Relaxed surfaces of NaCa3Si6Ru6Dy2 (P4mm)

Miller indices refer to the conventional cell with roughly a = 4.2 Å, c = 21.3 Å. A slab's termination, or an adsorbate's site, needn't be the most stable one. Unless it was free, the lattice is the bulk crystal's, which may come from another functional.

A (101) slab (9 Ca, 6 Dy, 3 Na, 18 Ru and 18 Si atoms), relaxed in r2SCAN with the first 24 atoms held:
54
Lattice="4.1905 0 0 0 21.4618 0 0 0 28.322" pbc="T T F"
Ca 0 1.435 11.78
Si 2.095 12.194 11.785
Ru 0 13.272 12
Ru 2.095 3.641 12.219
Si 0 4.719 12.434
Ca 2.095 15.443 12.432
Si 0 7.174 12.922
Ru 2.095 8.252 13.137
Na 2.095 20.158 13.371
Dy 0 10.58 13.601
Si 2.095 2.159 14.06
Ru 2.095 12.863 14.055
Ru 0 3.232 14.274
Si 0 13.955 14.273
Dy 2.095 5.519 14.729
Ca 0 17.478 14.974
Ru 0 7.843 15.192
Si 2.095 8.923 15.407
Ca 0 0.616 15.89
Si 2.095 11.375 15.895
Ru 0 12.454 16.11
Ru 2.095 2.822 16.329
Si 0 3.901 16.544
Ca 2.095 14.625 16.542
Ca 0 2.716 7.561
Ru 2.095 4.603 8.215
Si 0 5.679 8.39
Si 0 8.093 8.828
Ru 2.095 9.137 9.111
Na 2.095 21.089 9.13
Dy 0 11.359 9.655
Si 2.095 3.021 9.921
Ru 2.095 13.692 9.983
Si 0 14.743 10.146
Ru 0 4.078 10.183
Dy 2.095 6.422 10.611
Ca 0 18.01 10.602
Ru 0 8.702 11.116
Si 2.095 9.767 11.345
Si 0 6.329 16.981
Ru 2.095 7.392 17.21
Dy 0 9.691 17.711
Na 2.095 19.495 17.823
Si 2.095 1.415 18.21
Ru 2.095 12.023 18.152
Ru 0 2.437 18.356
Si 0 13.098 18.416
Dy 2.095 4.763 18.69
Ru 0 6.953 19.216
Ca 0 16.257 19.227
Si 2.095 7.998 19.497
Si 2.095 10.413 19.925
Ru 0 11.485 20.109
Ca 2.095 13.337 20.865

A (213) slab (18 Ca, 12 Dy, 6 Na, 36 Ru and 36 Si atoms), relaxed in r2SCAN with the first 42 atoms held:
108
Lattice="9.3702 0 0 -1.874 21.7866 0 0 0 25.9193" pbc="T T F"
Ca 2.811 7.38 10.981
Ru 3.748 14.544 11.007
Si 1.874 18.267 10.983
Ru 0.937 9.76 11.315
Si -0.937 13.48 11.291
Si 4.685 20.627 11.322
Si 5.622 8.684 11.602
Si 1.874 15.848 11.629
Ru 0 19.57 11.604
Ca 0 0.199 11.929
Si -0.937 11.064 11.936
Ru 6.559 14.786 11.912
Na 2.811 2.735 12.221
Ru 3.748 10.002 12.22
Dy 4.685 17.317 12.206
Ca 5.622 5.214 12.529
Dy 1.874 12.493 12.525
Ru 2.811 19.812 12.509
Ca 8.433 7.864 12.791
Ru 0 15.028 12.818
Si 7.496 18.75 12.793
Ru 6.559 10.244 13.125
Si 4.685 13.964 13.102
Si 0.937 21.111 13.132
Si 1.874 9.168 13.413
Si 7.496 16.332 13.439
Ru 5.622 20.054 13.415
Ca 5.622 0.682 13.74
Si 4.685 11.548 13.747
Ru 2.811 15.269 13.723
Na 8.433 3.219 14.032
Ru 0 10.486 14.031
Dy 0.937 17.801 14.017
Ca 1.874 5.697 14.34
Dy 7.496 12.976 14.335
Ru -0.937 20.296 14.32
Ca 4.685 8.347 14.602
Ru 5.622 15.511 14.628
Si 3.748 19.234 14.604
Ru 2.811 10.727 14.936
Si 0.937 14.447 14.912
Si 6.559 21.594 14.943
Si 2.695 19.304 7.712
Ru -0.693 9.096 7.893
Si 6.682 12.615 7.91
Ca 5.72 20.257 7.978
Si 3.676 7.699 8.135
Si -0.054 15.904 8.291
Si 6.65 10.22 8.387
Ru 4.737 13.784 8.414
Ru 7.65 17.655 8.375
Na 0.859 1.567 8.512
Ru 1.817 8.948 8.715
Dy 2.953 16.191 8.721
Ca 3.599 4.591 8.78
Ca 6.624 7.148 8.78
Ru 0.978 18.335 8.853
Dy -0.006 11.536 9.061
Ru 7.622 14.293 9.168
Si 5.545 17.668 9.337
Si -0.901 19.71 9.321
Ru 4.727 9.293 9.466
Si 2.782 13.037 9.479
Ru 3.741 19.062 9.747
Si 5.641 15.361 9.82
Si -0.028 8.078 9.877
Ru 0.921 14.442 9.991
Ca 1.803 21.329 10.007
Si 2.812 10.59 10.072
Na 6.55 2.221 10.203
Ru 7.509 9.516 10.447
Ca -0.014 4.854 10.59
Dy 5.602 12.064 10.728
Ru 6.562 19.318 10.679
Dy -0.976 16.875 10.775
Si 3.732 16.848 15.141
Ru 1.901 20.56 15.205
Si 7.48 9.714 15.274
Si 0.964 12.084 15.447
Ru -0.963 15.716 15.549
Dy 6.643 18.2 15.505
Ca 1.836 0.998 15.892
Ru 5.597 11.096 15.916
Na 4.68 3.625 16.155
Ca 7.424 6.367 16.195
Dy 3.691 13.505 16.222
Si 0.038 19.585 16.324
Ru 4.699 20.545 16.268
Ru 1.952 15.978 16.429
Ca 0.91 8.95 16.503
Ru -0.917 11.393 16.712
Si 4.72 0.082 16.93
Si 6.48 15.263 16.921
Si 0.118 17.264 16.97
Ru 7.396 20.53 17.029
Si 3.698 10.281 17.092
Si 6.641 12.754 17.227
Ru 4.725 16.821 17.167
Ru 1.747 11.553 17.517
Ca 7.648 1.087 17.56
Dy 0.049 14.064 17.641
Dy 2.63 18.865 17.575
Na 0.94 4.495 17.725
Ru 7.383 17.258 17.931
Ru 0.919 21.001 17.881
Ca 3.887 7.203 17.969
Si 5.715 19.057 18
Ca 6.688 9.824 18.279

A (100) slab (9 Ca, 6 Dy, 3 Na, 18 Ru and 18 Si atoms), relaxed in r2SCAN with the first 18 atoms held:
54
Lattice="4.1905 0 0 0 21.0487 0 0 0 25.8162" pbc="T T F"
Ca 0 2.297 11.86
Ru 2.095 4.546 11.86
Si 0 5.646 11.86
Si 0 8.149 11.86
Ru 2.095 9.248 11.86
Dy 0 11.622 11.86
Ru 2.095 13.95 11.86
Si 0 15.063 11.86
Ca 0 18.656 11.86
Si 2.095 3.453 13.956
Ru 0 4.546 13.956
Dy 2.095 6.879 13.956
Ru 0 9.248 13.956
Si 2.095 10.35 13.956
Si 2.095 12.85 13.956
Ru 0 13.95 13.956
Ca 2.095 16.163 13.956
Na 2.095 20.971 13.956
Ca 0 18.059 7.275
Ca 0 2.652 7.51
Si 0 14.962 7.63
Ru 2.095 4.689 7.742
Si 0 5.774 7.694
Si 0 8.24 7.661
Ru 2.095 9.32 7.741
Ru 2.095 13.904 7.702
Dy 0 11.608 7.828
Na 2.095 20.745 9.382
Si 2.095 3.495 9.731
Dy 2.095 6.952 9.734
Ca 2.095 16.127 9.705
Ru 0 4.578 9.776
Ru 0 9.283 9.789
Si 2.095 10.375 9.81
Si 2.095 12.837 9.791
Ru 0 13.931 9.768
Si 0 5.674 16.013
Si 0 8.129 16.005
Ru 2.095 9.218 16.026
Ru 2.095 13.932 16.04
Ca 0 2.355 16.143
Ru 2.095 4.575 16.054
Dy 0 11.564 16.073
Si 0 15.042 16.085
Ca 0 18.608 16.162
Dy 2.095 6.934 17.995
Ru 0 4.636 18.113
Ru 0 9.181 18.075
Si 2.095 12.731 18.109
Ru 0 13.817 18.068
Si 2.095 3.605 18.204
Si 2.095 10.266 18.15
Ca 2.095 15.858 18.34
Na 2.095 0.222 18.463

A (212) slab (18 Ca, 12 Dy, 6 Na, 36 Ru and 36 Si atoms), relaxed in r2SCAN with the first 40 atoms held:
108
Lattice="9.3702 0 0 1.874 21.3798 0 0 0 26.3192" pbc="T T F"
Ca 6.559 6.288 11.143
Dy 9.37 10.924 11.269
Dy 2.811 15.758 11.36
Ca 5.622 20.433 11.479
Ru 4.685 8.632 11.677
Ru 7.496 13.425 11.776
Si 9.37 7.535 11.872
Ru 10.307 18.218 11.874
Na 6.559 1.555 11.986
Si 2.811 12.34 11.969
Si 5.622 17.136 12.066
Si 2.811 9.879 12.407
Ca 9.37 3.999 12.502
Si 5.622 14.671 12.505
Ru 7.496 8.796 12.6
Si 8.433 19.459 12.604
Ru 10.307 13.589 12.698
Ru 3.748 18.382 12.796
Ca 2.811 6.617 12.988
Dy 5.622 11.252 13.114
Dy 8.433 16.086 13.205
Ca 1.874 20.761 13.324
Ru 0.937 8.96 13.522
Ru 3.748 13.753 13.621
Si 5.622 7.864 13.717
Ru 6.559 18.547 13.719
Na 2.811 1.884 13.831
Si 8.433 12.669 13.814
Si 1.874 17.464 13.911
Ca 5.622 4.327 14.347
Si 8.433 10.207 14.252
Ru 3.748 9.125 14.445
Si 1.874 15 14.35
Si 4.685 19.788 14.449
Ru 6.559 13.917 14.543
Ru 9.37 18.711 14.641
Ca 8.433 6.945 14.833
Dy 1.874 11.581 14.959
Dy 4.685 16.415 15.05
Ca 7.496 21.09 15.169
Ca 3.66 19.366 7.789
Dy 10.211 15.009 8.053
Na 4.618 0.686 8.181
Ru 3.018 8.233 8.18
Ru 5.778 12.885 8.246
Si 7.418 6.806 8.326
Ru 8.602 17.568 8.31
Si 10.097 11.695 8.391
Si 3.595 16.388 8.492
Ca 7.367 3.667 8.724
Si 0.996 9.307 8.754
Si 3.809 14.005 8.812
Si 6.596 18.674 8.843
Ca 1.002 6.208 8.953
Ru 5.571 8.027 9.004
Ru 8.353 13.03 9.056
Ru 1.804 17.683 9.135
Dy 3.776 10.577 9.447
Dy 6.581 15.407 9.498
Ca 9.357 20.058 9.593
Ru 8.474 8.286 9.784
Na 0.947 1.293 9.915
Ru 1.898 13.084 9.879
Ru 4.697 17.848 9.97
Si 3.718 7.104 10.088
Si 6.543 11.964 10.185
Si 9.342 16.765 10.317
Si 6.572 9.519 10.51
Ca 3.746 3.802 10.562
Si 9.371 14.34 10.711
Si 2.81 19.143 10.737
Ru 1.883 8.476 10.774
Ru 4.681 13.253 10.862
Ru 7.471 18.055 10.941
Ru 6.585 9.282 15.38
Ru 9.377 14.084 15.454
Ru 2.804 18.861 15.547
Si 1.873 8.182 15.592
Si 4.685 12.999 15.605
Si 7.485 17.794 15.786
Na 8.443 2.18 15.863
Si 4.722 10.575 15.998
Si 7.516 15.367 16.132
Ca 1.859 4.749 16.269
Si 10.325 20.176 16.259
Ru 9.363 9.488 16.354
Ru 2.789 14.257 16.438
Ru 5.59 19.027 16.524
Ca 4.683 7.326 16.739
Dy 7.475 11.91 16.822
Dy 10.292 16.75 16.881
Ru 2.885 9.67 17.184
Ru 5.707 14.306 17.26
Ru 8.489 19.231 17.33
Ca 3.705 21.127 17.322
Si 7.462 8.609 17.476
Si 10.248 13.338 17.505
Si 3.706 18.022 17.569
Na 4.867 2.316 17.796
Si 1.082 10.954 17.822
Si 3.965 15.636 17.936
Ru 5.473 9.792 18.011
Si 6.661 20.428 18.011
Ca 7.642 5.441 18.066
Ru 8.282 14.459 18.074
Ru 1.703 19.097 18.159
Dy 3.86 12.324 18.266
Ca 1.072 7.992 18.593

A (113) slab (12 Ca, 8 Dy, 4 Na, 24 Ru and 24 Si atoms), relaxed in r2SCAN with the first 26 atoms held:
72
Lattice="5.9263 0 0 2.9631 22.8488 0 0 0 27.2009" pbc="T T F"
Dy 5.926 8.401 11.79
Ca 2.963 16.033 11.797
Si 2.963 1.743 12.195
Ru 1.482 5.638 12.232
Ru 4.445 5.638 12.232
Si 2.963 9.532 12.268
Dy 5.926 2.878 12.675
Na 5.926 18.166 12.698
Ru 1.482 0.153 13.132
Ru 4.445 0.153 13.132
Si 5.926 11.571 13.129
Si 2.963 4.049 13.169
Ca 2.963 12.584 13.557
Ca 2.963 20.354 13.622
Si 5.926 6.076 14.025
Ru 1.482 9.969 14.061
Ru 4.445 9.969 14.061
Si 5.926 21.418 14.072
Dy 2.963 7.248 14.52
Ca 5.926 14.88 14.527
Si 5.926 0.59 14.925
Ru 1.482 4.485 14.962
Ru 4.445 4.485 14.962
Si 5.926 8.379 14.998
Dy 2.963 1.725 15.404
Na 2.963 17.013 15.428
Si 5.926 13.796 7.838
Ca 2.963 14.663 7.932
Si 5.926 8.319 8.699
Ru 4.386 12.246 8.681
Ru 7.466 12.246 8.681
Ca 5.926 16.9 9.059
Dy 2.963 9.472 9.177
Si 5.926 10.656 9.508
Si 5.926 2.918 9.566
Ru 1.538 6.825 9.583
Ru 4.388 6.825 9.583
Na 2.963 19.372 9.837
Dy 2.963 3.983 10.067
Si 5.926 5.227 10.411
Ru 1.483 1.384 10.462
Ru 4.443 1.384 10.462
Si 2.963 12.789 10.468
Ca 5.926 13.69 10.846
Ca 5.926 21.632 10.828
Ru 1.475 11.111 11.327
Ru 4.451 11.111 11.327
Si 2.963 22.624 11.309
Si 2.963 7.257 11.361
Si 5.926 2.869 15.838
Si 2.963 10.383 15.896
Ru 4.454 21.864 15.864
Ru 7.399 21.864 15.864
Ca 5.926 11.319 16.378
Ca 5.926 19.247 16.401
Ru 1.482 8.749 16.732
Ru 4.444 8.749 16.732
Si 2.963 20.223 16.738
Si 2.963 4.906 16.779
Dy 5.926 6.141 17.12
Ca 2.963 13.681 17.12
Ru 1.425 3.313 17.612
Ru 4.501 3.313 17.612
Si 2.963 7.212 17.622
Si 5.926 22.337 17.676
Dy 5.926 0.666 18.018
Na 5.926 15.961 18.295
Si 2.963 1.821 18.497
Ru 4.375 20.774 18.535
Ru 7.478 20.774 18.535
Ca 2.963 18.302 19.184
Si 5.926 19.307 19.434

A (111) slab (12 Ca, 8 Dy, 4 Na, 24 Ru and 24 Si atoms), relaxed in r2SCAN with the first 30 atoms held:
72
Lattice="5.9263 0 0 2.9631 21.2563 0 0 0 26.77" pbc="T T F"
Ru 1.482 3.469 11.262
Ru 4.445 3.469 11.262
Si 5.926 14.09 11.261
Ca 2.963 15.179 11.415
Ca 5.926 17.647 11.762
Ru 1.482 8.125 11.918
Ru 4.445 8.125 11.918
Na 2.963 19.94 12.085
Ca 2.963 1.035 12.416
Si 5.926 2.18 12.577
Ru 4.445 12.781 12.573
Ru 7.408 12.781 12.573
Si 2.963 4.351 12.883
Dy 5.926 5.572 13.055
Si 2.963 6.83 13.232
Si 5.926 9.009 13.538
Dy 2.963 10.269 13.716
Si 5.926 11.485 13.887
Ru 1.482 3.056 14.197
Ru 4.445 3.056 14.197
Si 2.963 13.677 14.195
Ca 5.926 14.766 14.349
Ca 2.963 17.234 14.696
Ru 1.482 7.712 14.852
Ru 4.445 7.712 14.852
Na 5.926 19.527 15.019
Ca 5.926 0.622 15.35
Si 2.963 1.767 15.511
Ru 4.445 12.368 15.507
Ru 7.408 12.368 15.507
Si 5.926 9.767 7.785
Dy 2.963 10.97 8.178
Si 5.926 12.129 8.227
Ca 5.926 15.392 8.296
Si 2.963 14.644 8.431
Ru 1.517 4.055 8.462
Ru 4.409 4.055 8.462
Ca 2.963 17.836 8.846
Ru 1.547 8.544 9.037
Ru 4.379 8.544 9.037
Na 5.926 20.391 9.049
Ca 5.926 1.723 9.231
Si 2.963 2.665 9.579
Ru 4.426 13.223 9.593
Ru 7.426 13.223 9.593
Si 5.926 4.825 10
Dy 2.963 5.877 10.075
Si 5.926 7.262 10.289
Si 2.963 9.439 10.65
Dy 5.926 10.547 10.815
Si 2.963 11.91 10.971
Si 5.926 3.938 15.792
Dy 2.963 5.309 15.953
Si 5.926 6.404 16.12
Si 2.963 8.58 16.48
Dy 5.926 9.964 16.692
Si 2.963 11.015 16.772
Ru 1.465 2.633 17.171
Ru 4.461 2.633 17.171
Si 5.926 13.216 17.194
Ca 2.963 14.116 17.549
Ca 5.926 16.74 17.499
Ru 1.418 7.298 17.733
Ru 4.508 7.298 17.733
Na 2.963 19.177 18.109
Ca 2.963 0.38 18.345
Si 5.926 1.251 18.341
Ru 4.489 11.787 18.299
Ru 7.364 11.787 18.299
Si 2.963 3.719 18.546
Dy 5.926 4.887 18.599
Si 2.963 6.078 18.99

A (102) slab (9 Ca, 6 Dy, 3 Na, 18 Ru and 18 Si atoms), relaxed in r2SCAN with the first 24 atoms held:
54
Lattice="4.1905 0 0 0 22.6559 0 0 0 29.3682" pbc="T T F"
Ru 0 1.899 11.968
Ca 2.095 14.241 12.372
Dy 0 9.247 12.639
Dy 2.095 4.065 12.831
Ca 0 21.69 13.082
Ru 2.095 11.41 13.5
Ru 0 6.267 13.707
Ru 2.095 1.124 13.914
Si 0 12.445 13.912
Si 2.095 7.29 14.115
Na 2.095 18.708 14.15
Si 0 2.145 14.321
Si 2.095 9.613 15.04
Si 0 4.471 15.247
Ca 0 15.782 15.241
Ru 0 10.635 15.446
Si 2.095 21.988 15.456
Ru 2.095 5.492 15.654
Ru 0 0.348 15.861
Ca 2.095 12.691 16.265
Dy 0 7.697 16.532
Dy 2.095 2.515 16.724
Ca 0 20.139 16.976
Ru 2.095 9.86 17.393
Si 2.095 2.837 7.678
Ru 0 3.692 8.175
Ca 0 0.863 9.062
Dy 2.095 5.722 9.103
Ru 0 7.783 9.881
Ru 2.095 2.762 10.028
Si 2.095 8.824 10.214
Na 2.095 20.419 10.219
Si 0 3.754 10.52
Si 2.095 11.122 11.15
Si 0 6.025 11.401
Si 2.095 0.889 11.538
Ca 0 17.486 11.479
Ru 0 12.112 11.609
Ru 2.095 7.047 11.785
Ru 0 4.707 17.572
Si 0 10.896 17.841
Ru 2.095 22.28 17.752
Si 2.095 5.73 17.958
Na 2.095 16.997 18.085
Si 0 0.615 18.216
Si 2.095 8.003 18.828
Si 0 2.922 19.141
Ca 0 13.928 19.117
Ru 0 8.988 19.334
Ru 2.095 3.968 19.472
Dy 0 5.995 20.268
Ca 2.095 10.862 20.361
Ru 2.095 8 21.169
Si 0 8.832 21.684

A (203) slab (18 Ca, 12 Dy, 6 Na, 36 Ru and 36 Si atoms), relaxed in r2SCAN with the first 50 atoms held:
108
Lattice="4.1905 0 0 0 43.9345 0 0 0 29.3459" pbc="T T F"
Si 2.095 9.317 11.982
Si 2.095 24.076 12.016
Ru 2.095 3.157 12.329
Ru 0 25.124 12.329
Dy 0 32.504 12.346
Ca 0 17.876 12.351
Si 0 4.211 12.643
Si 2.095 11.713 12.697
Ru 0 12.767 13.012
Dy 2.095 27.359 12.996
Ru 2.095 34.734 13.012
Na 2.095 42.061 13.013
Si 0 35.801 13.331
Si 0 6.609 13.36
Ca 2.095 14.888 13.645
Ru 2.095 7.663 13.674
Ca 0 22.37 13.693
Ru 0 29.63 13.674
Si 2.095 1.51 14.024
Si 2.095 30.685 13.989
Ru 0 2.558 14.337
Ru 2.095 24.525 14.337
Dy 0 9.937 14.354
Ca 0 39.243 14.358
Si 0 25.578 14.651
Si 2.095 33.081 14.705
Dy 2.095 4.792 15.004
Ru 2.095 12.167 15.02
Na 2.095 19.494 15.021
Ru 0 34.135 15.02
Si 0 13.234 15.338
Si 0 27.977 15.367
Ru 0 7.063 15.682
Ru 2.095 29.03 15.682
Ca 2.095 36.256 15.653
Ca 0 43.737 15.701
Si 2.095 8.118 15.997
Si 2.095 22.877 16.031
Ru 2.095 1.958 16.344
Ru 0 23.925 16.344
Ca 0 16.676 16.366
Dy 0 31.305 16.361
Si 0 3.012 16.659
Si 2.095 10.514 16.713
Ru 0 11.568 17.027
Dy 2.095 26.16 17.012
Ru 2.095 33.535 17.027
Na 2.095 40.862 17.029
Si 0 34.602 17.346
Si 0 5.41 17.375
Ca 0 2.701 7.578
Si 2.095 25.656 7.982
Ru 2.095 4.497 8.426
Ru 0 26.556 8.395
Si 0 5.547 8.699
Na 2.095 43.515 8.815
Dy 2.095 28.665 9.134
Si 0 7.897 9.347
Ca 0 23.817 9.546
Ru 2.095 8.906 9.715
Ru 0 30.778 9.723
Si 2.095 2.767 9.979
Si 2.095 31.843 9.957
Ru 0 3.787 10.34
Ru 2.095 25.799 10.326
Ca 0 40.643 10.447
Dy 0 11.074 10.496
Si 0 26.837 10.721
Si 2.095 34.194 10.693
Dy 2.095 6.066 10.985
Ru 2.095 13.372 11.043
Na 2.095 20.802 10.991
Ru 0 35.209 11.062
Si 0 14.4 11.307
Si 0 29.175 11.401
Ca 2.095 37.301 11.412
Ca 0 1 11.661
Ru 0 8.287 11.686
Ru 2.095 30.226 11.691
Ru 2.095 6.441 17.668
Ca 2.095 13.683 17.662
Ru 0 28.429 17.663
Ca 0 21.335 17.901
Si 2.095 29.481 17.953
Si 2.095 0.382 18.08
Ru 0 1.386 18.329
Ru 2.095 23.431 18.298
Ca 0 37.786 18.342
Dy 0 8.675 18.368
Si 2.095 31.821 18.626
Si 0 24.447 18.669
Dy 2.095 3.666 18.871
Ru 2.095 10.951 19.021
Ru 0 32.852 19.031
Na 2.095 18.062 19.132
Si 0 11.993 19.384
Si 0 26.806 19.395
Ru 0 5.821 19.642
Ru 2.095 27.874 19.626
Ca 2.095 34.825 19.869
Si 2.095 6.834 20.004
Dy 0 29.962 20.233
Ca 0 15.025 20.512
Si 2.095 9.188 20.643
Ru 0 10.235 20.925
Ru 2.095 32.047 20.953
Si 0 32.929 21.382
Ca 2.095 11.993 21.861
